Relaxed surfaces of Pt3InGa5 (Imm2)

Miller indices refer to the conventional cell with roughly a = 4.2 Å, b = 12.7 Å, c = 6.0 Å. A slab's termination, or an adsorbate's site, needn't be the most stable one. Unless it was free, the lattice is the bulk crystal's, which may come from another functional.

A (101) slab (15 Ga, 3 In and 9 Pt atoms), relaxed in r2SCAN with the first 9 atoms held:
27
Lattice="7.3409 0 0 -3.5809 6.4082 0 0 0 23.0782" pbc="T T F"
Ga 1.181 2.014 10.707
Ga 4.918 4.222 10.651
Ga 1.286 6.352 10.651
Pt 6.039 2.127 11.513
Pt -1.089 6.309 11.513
Pt 2.388 4.069 11.632
Ga 3.647 2.004 12.427
Ga -0.03 4.162 12.427
In 3.693 6.294 12.421
Ga 3.649 2.093 7.431
Ga 0.048 4.206 7.431
Ga 3.707 6.317 7.441
Pt 4.815 0.003 8.09
Pt 1.161 1.979 8.138
Pt -2.346 4.205 8.09
Ga 6.091 2.059 8.93
Ga -1.174 6.321 8.93
In 2.454 4.183 8.95
Ga 6.131 2.05 14.17
Ga 2.422 4.127 14.211
Ga -1.201 6.353 14.17
Pt 3.696 2.021 14.944
Pt -0.038 4.212 14.944
Pt 3.677 6.267 15.081
Ga 4.881 4.153 15.607
Ga 1.245 6.286 15.607
In 1.195 2.037 16.055

A (031) slab (15 Ga, 3 In and 9 Pt atoms), relaxed in r2SCAN with the first 9 atoms held:
27
Lattice="4.239 0 0 2.1195 11.1294 0 0 0 23.057" pbc="T T F"
Ga 4.239 7.496 10.641
Ga 4.239 0.052 10.676
In 2.12 3.766 10.653
Pt 2.12 8.725 11.41
Pt 2.12 1.205 11.556
Pt 4.239 5.137 11.602
Ga 4.239 2.526 12.356
Ga 2.12 6.313 12.416
Ga 4.239 9.94 12.364
In 4.233 9.934 7.086
Ga 4.233 2.543 7.413
Ga 2.115 6.227 7.477
Pt 2.113 3.761 7.989
Pt 4.232 7.421 8.131
Pt 4.231 0.125 8.15
Ga 2.112 1.303 8.924
Ga 4.233 4.992 8.891
Ga 2.112 8.73 8.857
Ga 2.126 1.325 14.12
In 2.125 8.742 14.122
Ga 4.246 5.035 14.159
Pt 4.247 2.57 14.871
Pt 2.127 6.193 14.982
Pt 4.244 10.082 15.007
Ga 2.126 3.752 15.535
Ga 4.243 0.173 15.632
Ga 4.244 7.487 15.657

A (010) slab (10 Ga, 2 In and 6 Pt atoms), relaxed in r2SCAN with the first 6 atoms held:
18
Lattice="4.239 0 0 0 6.102 0 0 0 24.8976" pbc="T T F"
In 0 1.528 11.396
Pt 2.12 3.196 11.396
Ga 0 4.626 11.396
Ga 2.12 1.477 13.501
Ga 2.12 4.589 13.528
Pt 0 6.037 13.596
Ga 0 1.625 7.279
Pt 2.12 3.021 7.312
Ga 0 4.4 7.264
Pt 0 6.048 9.154
Ga 2.12 1.505 9.312
Ga 2.12 4.602 9.293
Pt 2.12 3.001 15.549
Ga 0 1.522 15.582
Ga 0 4.507 15.632
Pt 0 0.003 17.582
Ga 2.12 1.386 17.597
In 2.12 4.398 18.006

A (051) slab (25 Ga, 5 In and 15 Pt atoms), relaxed in r2SCAN with the first 17 atoms held:
45
Lattice="4.239 0 0 2.1195 16.5166 0 0 0 26.4106" pbc="T T F"
Ga 4.239 2.237 11.053
Ga 2.12 8.62 11.434
Pt 2.12 3.601 11.545
In 4.239 15.11 11.848
Ga 4.239 4.989 12.223
Pt 4.239 0.134 12.488
Ga 2.12 11.484 12.651
Ga 2.12 1.454 13.036
Pt 4.239 12.796 13.269
Ga 4.239 7.873 13.392
Ga 2.12 14.256 13.773
Pt 2.12 9.237 13.884
In 2.12 4.229 14.187
Ga 4.239 10.625 14.562
Pt 4.239 5.769 14.827
Ga 4.239 0.603 14.991
Ga 2.12 7.09 15.375
In 4.239 3.895 7.028
Pt 2.12 5.386 7.896
Ga 2.12 0.316 8.256
Ga 4.239 6.699 8.368
Pt 4.239 1.642 8.609
Ga 2.12 13.157 9.015
Ga 2.12 3.094 9.058
In 4.239 9.435 9.219
Pt 4.239 14.493 9.263
Ga 2.12 15.914 9.853
Pt 2.12 10.899 10.185
Ga 2.12 5.86 10.338
Ga 4.239 12.232 10.688
Pt 4.239 7.17 10.965
Pt 2.12 1.91 15.645
Ga 4.239 13.45 15.746
Ga 4.239 3.391 16.105
Pt 2.12 14.838 16.217
In 2.12 9.811 16.541
Ga 4.239 16.127 16.64
Pt 4.239 11.32 17.128
Ga 4.239 6.209 17.315
Ga 2.12 12.65 17.496
Pt 2.12 7.5 17.934
Ga 2.12 2.727 18.021
Ga 4.239 8.918 18.37
Pt 4.239 4.011 18.554
Ga 2.12 5.294 19.119
